Relaxed structures from a DFT study of Ga(NMe2)3 adsorbed on amorphous InGaZnO4 with 6.9 OH per nm²

They can include metastable forms and reference structures, such as a clean host or a free molecule. Learned potentials proposed many of the starting structures, and made any amorphous part.

A slab (C6Ga13H32In12N3O55Zn12), relaxed in r2SCAN+rVV10 with the first 49 atoms held:
133
Lattice="10.829 0 0 0.3179 10.7511 0 0 0 36" pbc="T T F"
H 6.159 1.301 5.038
H 9.985 6.903 5
O 6.706 1.677 5.732
H 1.831 8.44 5.737
O 10.09 6.826 5.95
O 8.868 9.608 6.05
H 6.772 5.285 6.134
O 2.513 8.651 6.381
H 3.297 10.146 6.561
Zn 3.717 7.121 6.902
Zn 6.086 3.032 7.03
O 6.423 4.947 6.963
O 2.601 5.678 7.016
In 7.698 0.346 7.124
Zn 0.766 6.134 7.088
Ga 9.493 8.29 7.071
O 3.888 10.652 7.162
O 5.386 7.717 7.442
O 4.489 2.702 8.114
O 0.259 7.92 8.051
O 1.716 3.176 8.243
Zn 1.709 9.127 8.236
Ga 4.83 9.322 8.173
O 7.258 2.042 8.269
In 2.622 1.39 8.402
H 9.552 5.044 8.396
O 10.501 5.272 8.447
O 8.415 7.617 8.45
O 6.345 10.305 8.376
In 3.377 4.463 8.578
In 6.727 6.307 8.645
O 9.246 10.389 8.787
O 0.994 0.127 8.881
O 3.435 8.629 9.243
In 5.629 1.426 9.6
O 8.09 4.944 9.619
O 4.987 5.459 9.582
Ga 10.218 0.599 9.681
O 9.913 2.411 9.734
Zn 8.079 2.971 9.749
In 10.23 7.105 9.838
In 7.68 9.351 9.783
In 0.573 3.853 9.89
O 3.678 0.929 10.12
O 2.184 5.177 10.183
Zn 4.381 7.154 10.381
O 6.287 7.765 10.385
O 6.467 2.804 10.964
Zn 2.419 8.977 10.968
O 0.557 8.518 10.871
O 6.568 0.065 10.971
O 1.55 2.354 11.12
O 10.403 5.545 11.204
Zn 5.662 4.56 11.282
Ga 8.686 4.982 11.428
O 9.969 0.348 11.527
O 8.758 8.319 11.469
Ga 2.904 1.189 11.881
O 3.29 7.304 11.899
Ga 7.103 7.547 12.051
Ga 10.281 9.343 12.089
O 8.928 3.322 12.204
O 7.202 5.724 12.229
In 2.291 5.411 12.288
O 3.071 10.098 12.322
In 10.774 2.184 12.46
In 6.529 1.237 12.604
O 4.298 4.646 12.692
O 4.453 1.692 12.893
O 5.996 8.379 13.23
Zn 4.08 8.588 13.165
O 1.629 1.299 13.468
O 0.946 4.04 13.495
Ga 4.793 3.279 13.8
O 1.266 6.559 13.813
O 10.756 9.549 13.851
O 6.647 2.872 14.018
Ga 8.434 3.357 14.004
O 7.751 10.696 14.005
H 5.811 5.885 14.222
Zn 1.854 10.252 14.211
H 1.784 7.24 14.289
O 9.722 2.08 14.434
O 9.098 4.964 14.634
Ga 6.925 9.183 14.621
Zn 9.194 0.284 14.736
O 2.904 8.662 14.742
Ga 0.217 5.299 14.804
O 8.232 7.88 14.842
In 1.538 2.526 15.11
O 6.122 5.62 15.097
O 3.662 3.192 15.294
Ga 7.852 6.159 15.342
Zn 10.145 8.363 15.29
H 3.439 8.804 15.534
H 3.681 4.015 15.798
O 1.429 0.616 16.019
O 5.72 9.407 15.96
O 10.626 6.709 16.072
O 0.888 4.154 16.168
H 5.616 10.337 16.183
O 9.932 10.037 16.345
H 0.635 0.382 16.521
H 8.436 3.854 17.146
H 6.708 4.272 17.116
H 9.38 9.878 17.119
H 0.542 4.357 17.173
N 8.027 5.925 17.315
H 6.035 6.643 17.46
C 7.674 4.511 17.573
H 0.931 8.639 17.719
Ga 9.914 6.42 17.755
H 7.285 7.845 17.818
C 7.005 6.799 17.939
H 1.833 6.183 18.149
N 0.152 4.948 18.444
H 7.604 4.321 18.648
N 9.998 8.035 18.715
C 0.449 8.732 18.694
C 1.434 5.497 18.899
H 0.309 9.805 18.886
H 2.159 4.686 19.038
H 6.909 6.574 19.005
H 9.607 3.47 19.058
C 10.474 4.007 19.436
H 1.149 8.359 19.46
H 0.416 3.264 19.672
H 1.344 6.035 19.851
H 8.5 7.529 20.109
C 9.452 8.058 20.059
H 10.194 4.496 20.381
H 9.269 9.092 20.386
H 10.127 7.607 20.808

A slab (C6Ga13H32In12N3O55Zn12), relaxed in r2SCAN+rVV10 with the first 49 atoms held:
133
Lattice="10.829 0 0 0.3179 10.7511 0 0 0 36" pbc="T T F"
H 6.159 1.301 5.038
H 9.985 6.903 5
O 6.706 1.677 5.732
H 1.831 8.44 5.737
O 10.09 6.826 5.95
O 8.868 9.608 6.05
H 6.772 5.285 6.134
O 2.513 8.651 6.381
H 3.297 10.146 6.561
Zn 3.717 7.121 6.902
Zn 6.086 3.032 7.03
O 6.423 4.947 6.963
O 2.601 5.678 7.016
In 7.698 0.346 7.124
Zn 0.766 6.134 7.088
Ga 9.493 8.29 7.071
O 3.888 10.652 7.162
O 5.386 7.717 7.442
O 4.489 2.702 8.114
O 0.259 7.92 8.051
O 1.716 3.176 8.243
Zn 1.709 9.127 8.236
Ga 4.83 9.322 8.173
O 7.258 2.042 8.269
In 2.622 1.39 8.402
H 9.552 5.044 8.396
O 10.501 5.272 8.447
O 8.415 7.617 8.45
O 6.345 10.305 8.376
In 3.377 4.463 8.578
In 6.727 6.307 8.645
O 9.246 10.389 8.787
O 0.994 0.127 8.881
O 3.435 8.629 9.243
In 5.629 1.426 9.6
O 8.09 4.944 9.619
O 4.987 5.459 9.582
Ga 10.218 0.599 9.681
O 9.913 2.411 9.734
Zn 8.079 2.971 9.749
In 10.23 7.105 9.838
In 7.68 9.351 9.783
In 0.573 3.853 9.89
O 3.678 0.929 10.12
O 2.184 5.177 10.183
Zn 4.381 7.154 10.381
O 6.287 7.765 10.385
O 6.467 2.804 10.964
Zn 2.419 8.977 10.968
O 0.56 8.504 10.883
O 6.585 0.075 10.971
O 1.542 2.363 11.116
O 10.396 5.547 11.211
Zn 5.66 4.557 11.28
Ga 8.677 4.985 11.433
O 9.976 0.338 11.525
O 8.758 8.316 11.482
Ga 2.894 1.186 11.864
O 3.308 7.318 11.906
Ga 7.093 7.546 12.062
Ga 10.289 9.336 12.1
O 8.919 3.318 12.19
O 7.183 5.718 12.239
In 2.313 5.431 12.29
O 3.054 10.107 12.312
In 10.77 2.18 12.457
In 6.543 1.262 12.599
O 4.286 4.621 12.67
O 4.453 1.651 12.872
O 6.009 8.43 13.216
Zn 4.093 8.623 13.162
O 1.651 1.337 13.456
O 0.989 4.075 13.537
Ga 4.712 3.231 13.776
O 1.327 6.595 13.83
O 10.787 9.587 13.857
O 6.61 2.954 13.985
Ga 8.427 3.355 13.996
O 7.412 0.021 14.056
Zn 1.882 10.311 14.214
H 6.418 5.435 14.271
H 1.84 7.294 14.286
O 9.736 2.079 14.387
O 9.147 4.913 14.618
Ga 6.904 9.227 14.63
Zn 9.219 0.283 14.706
O 2.912 8.726 14.742
Ga 0.212 5.366 14.77
O 8.266 8.051 14.946
In 1.606 2.594 15.09
O 6.57 5.696 15.191
O 3.647 3.241 15.285
Zn 10.233 8.453 15.359
H 4.152 6.422 15.452
H 3.49 8.896 15.501
Ga 8.419 6.337 15.631
O 5.58 9.451 15.868
O 1.467 0.718 16.031
H 3.86 3.947 16.013
O 10.316 6.676 15.966
H 7.872 1.763 16.221
O 0.932 4.255 16.208
H 5.521 10.364 16.167
H 5.579 1.484 16.434
H 2.692 6.219 16.439
O 10.054 10.154 16.396
H 0.657 0.488 16.511
C 3.784 6.303 16.471
H 8.684 3.238 16.752
Ga 6.205 4.805 16.843
C 7.94 2.493 17.046
H 0.403 4.257 17.01
H 4.034 7.215 17.031
N 4.353 5.099 17.077
H 9.388 10.131 17.088
H 6.359 7.717 17.198
N 6.651 3.075 17.321
C 5.655 2.029 17.393
N 7.649 6.043 17.472
H 4.664 2.419 17.613
H 8.343 1.948 17.916
C 7.051 7.312 17.936
H 7.834 8.06 18.11
H 5.918 1.3 18.174
H 9.035 4.619 18.196
H 2.736 4.708 18.369
C 3.813 4.907 18.42
C 8.589 5.566 18.494
H 9.391 6.297 18.637
H 4.296 4.065 18.918
H 6.516 7.16 18.881
H 3.952 5.797 19.049
H 8.075 5.408 19.448

A slab (C6Ga13H32In12N3O55Zn12), relaxed in r2SCAN+rVV10 with the first 49 atoms held:
133
Lattice="10.829 0 0 0.3179 10.7511 0 0 0 36" pbc="T T F"
H 6.159 1.301 5.038
H 9.985 6.903 5
O 6.706 1.677 5.732
H 1.831 8.44 5.737
O 10.09 6.826 5.95
O 8.868 9.608 6.05
H 6.772 5.285 6.134
O 2.513 8.651 6.381
H 3.297 10.146 6.561
Zn 3.717 7.121 6.902
Zn 6.086 3.032 7.03
O 6.423 4.947 6.963
O 2.601 5.678 7.016
In 7.698 0.346 7.124
Zn 0.766 6.134 7.088
Ga 9.493 8.29 7.071
O 3.888 10.652 7.162
O 5.386 7.717 7.442
O 4.489 2.702 8.114
O 0.259 7.92 8.051
O 1.716 3.176 8.243
Zn 1.709 9.127 8.236
Ga 4.83 9.322 8.173
O 7.258 2.042 8.269
In 2.622 1.39 8.402
H 9.552 5.044 8.396
O 10.501 5.272 8.447
O 8.415 7.617 8.45
O 6.345 10.305 8.376
In 3.377 4.463 8.578
In 6.727 6.307 8.645
O 9.246 10.389 8.787
O 0.994 0.127 8.881
O 3.435 8.629 9.243
In 5.629 1.426 9.6
O 8.09 4.944 9.619
O 4.987 5.459 9.582
Ga 10.218 0.599 9.681
O 9.913 2.411 9.734
Zn 8.079 2.971 9.749
In 10.23 7.105 9.838
In 7.68 9.351 9.783
In 0.573 3.853 9.89
O 3.678 0.929 10.12
O 2.184 5.177 10.183
Zn 4.381 7.154 10.381
O 6.287 7.765 10.385
O 6.467 2.804 10.964
Zn 2.419 8.977 10.968
O 0.556 8.516 10.875
O 6.562 0.058 10.977
O 1.552 2.355 11.116
O 10.406 5.548 11.205
Zn 5.664 4.559 11.276
Ga 8.688 4.989 11.427
O 9.969 0.341 11.528
O 8.753 8.316 11.481
Ga 2.904 1.19 11.881
O 3.293 7.308 11.901
Ga 7.093 7.543 12.047
Ga 10.282 9.337 12.097
O 8.928 3.312 12.167
O 7.192 5.72 12.215
In 2.292 5.419 12.288
O 3.078 10.099 12.32
In 10.773 2.183 12.45
In 6.518 1.219 12.616
O 4.296 4.65 12.681
O 4.448 1.698 12.902
Zn 4.081 8.592 13.172
O 6.002 8.349 13.259
O 1.623 1.303 13.461
O 0.954 4.05 13.499
Ga 4.805 3.294 13.794
O 1.26 6.573 13.811
O 10.74 9.541 13.863
O 6.653 2.867 14.008
Ga 8.432 3.372 13.962
O 7.738 10.673 14.032
Zn 1.855 10.267 14.227
H 5.795 5.911 14.252
H 1.769 7.262 14.285
O 9.711 2.097 14.413
O 9.087 5.021 14.492
Zn 9.198 0.296 14.712
O 2.892 8.668 14.74
Ga 6.891 9.172 14.669
Ga 0.18 5.332 14.775
In 1.559 2.559 15.093
O 6.11 5.582 15.103
O 8.17 7.889 15.062
O 3.67 3.226 15.292
Ga 7.841 6.108 15.381
Zn 10.118 8.404 15.351
H 3.434 8.81 15.528
H 3.724 4.045 15.799
O 5.621 9.437 15.941
O 1.481 0.661 16.016
O 10.552 6.715 16.066
H 5.501 10.369 16.143
O 0.799 4.158 16.15
O 10.037 10.123 16.349
H 0.683 0.422 16.511
H 7.418 3.57 16.719
H 9.197 3.712 16.783
H 0.608 4.44 17.139
H 9.467 10.1 17.122
C 8.263 4.026 17.251
N 8.139 5.503 17.251
H 1.879 6.447 17.654
H 7.902 8.705 17.66
H 6.11 5.259 17.785
Ga 9.862 6.413 17.773
H 6.706 6.909 17.946
C 6.97 5.863 18.083
H 8.244 3.647 18.277
N 0.369 5.227 18.464
C 1.699 5.835 18.539
H 2.468 5.051 18.575
C 8.342 8.776 18.658
N 9.472 7.897 18.815
H 8.633 9.83 18.828
H 7.182 5.689 19.143
H 1.833 6.462 19.43
H 7.536 8.58 19.386
H 9.945 3.97 19.597
H 0.841 3.621 19.744
C 10.933 4.428 19.652
C 10.084 8.062 20.112
H 10.921 7.377 20.241
H 10.471 9.084 20.247
H 0.15 5.019 20.578
H 9.374 7.878 20.938

A slab (C6Ga13H32In12N3O55Zn12), relaxed in r2SCAN+rVV10 with the first 49 atoms held:
133
Lattice="10.829 0 0 0.3179 10.7511 0 0 0 36" pbc="T T F"
H 6.159 1.301 5.038
H 9.985 6.903 5
O 6.706 1.677 5.732
H 1.831 8.44 5.737
O 10.09 6.826 5.95
O 8.868 9.608 6.05
H 6.772 5.285 6.134
O 2.513 8.651 6.381
H 3.297 10.146 6.561
Zn 3.717 7.121 6.902
Zn 6.086 3.032 7.03
O 6.423 4.947 6.963
O 2.601 5.678 7.016
In 7.698 0.346 7.124
Zn 0.766 6.134 7.088
Ga 9.493 8.29 7.071
O 3.888 10.652 7.162
O 5.386 7.717 7.442
O 4.489 2.702 8.114
O 0.259 7.92 8.051
O 1.716 3.176 8.243
Zn 1.709 9.127 8.236
Ga 4.83 9.322 8.173
O 7.258 2.042 8.269
In 2.622 1.39 8.402
H 9.552 5.044 8.396
O 10.501 5.272 8.447
O 8.415 7.617 8.45
O 6.345 10.305 8.376
In 3.377 4.463 8.578
In 6.727 6.307 8.645
O 9.246 10.389 8.787
O 0.994 0.127 8.881
O 3.435 8.629 9.243
In 5.629 1.426 9.6
O 8.09 4.944 9.619
O 4.987 5.459 9.582
Ga 10.218 0.599 9.681
O 9.913 2.411 9.734
Zn 8.079 2.971 9.749
In 10.23 7.105 9.838
In 7.68 9.351 9.783
In 0.573 3.853 9.89
O 3.678 0.929 10.12
O 2.184 5.177 10.183
Zn 4.381 7.154 10.381
O 6.287 7.765 10.385
O 6.467 2.804 10.964
Zn 2.419 8.977 10.968
O 0.565 8.505 10.867
O 6.565 0.071 10.973
O 1.533 2.357 11.213
Zn 5.744 4.604 11.212
O 10.431 5.551 11.221
Ga 8.71 4.98 11.433
O 8.762 8.323 11.405
O 10.01 0.365 11.531
Ga 2.887 1.206 11.867
O 3.254 7.345 11.883
Ga 10.254 9.352 12.026
Ga 7.133 7.542 12.123
O 8.955 3.298 12.151
O 7.205 5.707 12.203
In 2.273 5.449 12.267
O 2.961 10.149 12.342
O 4.284 4.717 12.506
In 6.442 1.222 12.61
In 10.804 2.186 12.598
O 4.383 1.742 12.909
O 5.915 8.474 13.158
Zn 4.025 8.609 13.165
Ga 4.79 3.404 13.629
O 1.025 4.029 13.578
O 1.652 1.336 13.691
O 10.696 9.581 13.794
Ga 8.365 3.308 13.924
O 1.379 6.525 13.925
O 6.574 2.934 13.962
Zn 1.758 10.223 14.149
O 7.556 10.724 14.082
O 8.263 7.775 14.236
H 1.863 7.272 14.344
O 9.587 2.009 14.397
O 9.123 4.849 14.492
Ga 6.955 9.067 14.564
Zn 9.047 0.25 14.692
O 2.88 8.697 14.744
Ga 0.191 5.276 14.777
O 3.767 3.784 15.14
Zn 10.146 8.306 15.088
In 1.902 2.629 15.234
H 3.623 4.736 15.202
H 4.09 0.435 15.366
Ga 8.389 6.283 15.381
H 3.189 8.819 15.671
H 4.996 1.86 15.911
O 10.195 6.622 15.893
O 0.832 0.129 16.076
C 4.331 1.055 16.235
O 0.92 4.213 16.225
O 6.326 8.823 16.247
O 9.548 9.829 16.25
O 6.963 5.977 16.401
H 5.406 9.081 16.378
H 11.101 10.548 16.365
H 6.544 6.84 16.55
N 3.096 1.586 16.848
H 8.839 9.735 16.894
H 4.894 0.449 16.952
H 1.351 8.234 17.031
H 0.451 4.194 17.064
H 2.647 7.134 17.508
Ga 1.965 0.124 17.563
H 4.062 3.344 17.55
N 3.161 9.187 17.589
C 2.181 8.104 17.729
H 10.474 1.807 17.79
C 3.468 2.513 17.936
H 2.572 2.903 18.42
H 4.767 8.065 18.387
C 4.214 8.991 18.585
H 4.936 9.811 18.566
H 4.063 1.991 18.696
H 1.758 8.044 18.743
C 10.803 1.733 18.831
N 0.915 0.655 18.997
H 0.379 2.721 19.136
H 9.904 1.574 19.445
H 3.818 8.914 19.609
C 1.349 0.516 20.366
H 2.356 10.427 20.47
H 1.859 1.417 20.753
H 0.495 0.326 21.033

A slab (C6Ga13H32In12N3O55Zn12), relaxed in r2SCAN+rVV10 with the first 49 atoms held:
133
Lattice="10.829 0 0 0.3179 10.7511 0 0 0 36" pbc="T T F"
H 6.159 1.301 5.038
H 9.985 6.903 5
O 6.706 1.677 5.732
H 1.831 8.44 5.737
O 10.09 6.826 5.95
O 8.868 9.608 6.05
H 6.772 5.285 6.134
O 2.513 8.651 6.381
H 3.297 10.146 6.561
Zn 3.717 7.121 6.902
Zn 6.086 3.032 7.03
O 6.423 4.947 6.963
O 2.601 5.678 7.016
In 7.698 0.346 7.124
Zn 0.766 6.134 7.088
Ga 9.493 8.29 7.071
O 3.888 10.652 7.162
O 5.386 7.717 7.442
O 4.489 2.702 8.114
O 0.259 7.92 8.051
O 1.716 3.176 8.243
Zn 1.709 9.127 8.236
Ga 4.83 9.322 8.173
O 7.258 2.042 8.269
In 2.622 1.39 8.402
H 9.552 5.044 8.396
O 10.501 5.272 8.447
O 8.415 7.617 8.45
O 6.345 10.305 8.376
In 3.377 4.463 8.578
In 6.727 6.307 8.645
O 9.246 10.389 8.787
O 0.994 0.127 8.881
O 3.435 8.629 9.243
In 5.629 1.426 9.6
O 8.09 4.944 9.619
O 4.987 5.459 9.582
Ga 10.218 0.599 9.681
O 9.913 2.411 9.734
Zn 8.079 2.971 9.749
In 10.23 7.105 9.838
In 7.68 9.351 9.783
In 0.573 3.853 9.89
O 3.678 0.929 10.12
O 2.184 5.177 10.183
Zn 4.381 7.154 10.381
O 6.287 7.765 10.385
O 6.467 2.804 10.964
Zn 2.419 8.977 10.968
O 0.555 8.521 10.871
O 6.576 0.074 10.98
O 1.541 2.319 11.196
O 10.411 5.55 11.199
Zn 5.678 4.578 11.289
Ga 8.692 4.99 11.434
O 9.981 0.356 11.532
O 8.746 8.311 11.461
Ga 2.927 1.217 11.855
O 3.286 7.338 11.899
Ga 7.09 7.536 12.068
Ga 10.245 9.342 12.065
O 8.911 3.319 12.182
O 7.187 5.717 12.21
In 2.27 5.435 12.295
O 3.032 10.144 12.303
In 10.773 2.206 12.545
In 6.557 1.286 12.599
O 4.258 4.637 12.645
O 4.442 1.684 12.883
O 6.006 8.434 13.217
Zn 4.103 8.586 13.166
O 0.965 4.082 13.451
O 1.561 1.289 13.714
Ga 4.759 3.287 13.754
O 10.757 9.557 13.81
O 1.355 6.585 13.895
Zn 1.828 10.155 13.935
O 6.608 2.978 13.99
Ga 8.399 3.442 13.99
O 7.404 0.034 14.054
O 9.649 2.13 14.421
H 1.887 7.248 14.373
O 9.133 5.023 14.517
Ga 6.904 9.242 14.629
Zn 9.192 0.315 14.71
O 2.938 8.767 14.754
Ga 0.257 5.356 14.875
O 8.276 8.065 14.876
In 1.599 2.73 15.158
O 3.745 3.206 15.316
Zn 10.262 8.499 15.403
H 3.547 9.024 15.465
Ga 8.514 6.39 15.619
H 3.847 3.953 15.917
O 5.576 9.449 15.862
O 10.313 6.731 16.02
O 0.931 4.305 16.222
O 10.281 10.235 16.286
H 5.618 10.307 16.293
H 0.594 0.585 16.399
O 1.221 1.27 16.72
H 9.102 2.29 16.687
O 7.21 5.77 16.69
H 6.636 6.481 16.99
H 8.378 3.783 17.343
H 10.17 10.448 17.251
H 10.806 3.75 17.384
C 8.947 2.881 17.589
N 10.265 3.239 18.152
H 2.397 3.945 18.231
H 1.501 9.623 18.208
H 8.373 2.296 18.308
H 3.752 2.802 18.355
Ga 0.647 1.676 18.492
N 10.477 0.129 18.925
C 2.934 3.285 18.92
H 10.953 8.772 18.913
H 9.61 5.078 18.954
C 0.765 9.657 19.014
C 10.126 4.173 19.285
N 2.028 2.332 19.529
H 3.406 3.915 19.688
H 0.284 4.424 19.666
C 9.55 0.203 20.045
H 3.503 0.846 19.979
H 8.964 1.123 20.006
H 1.301 9.566 19.971
H 9.166 10.111 20.019
H 9.55 3.706 20.086
C 2.708 1.451 20.452
H 2 0.763 20.92
H 10.057 0.172 21.022
H 3.184 2.029 21.256
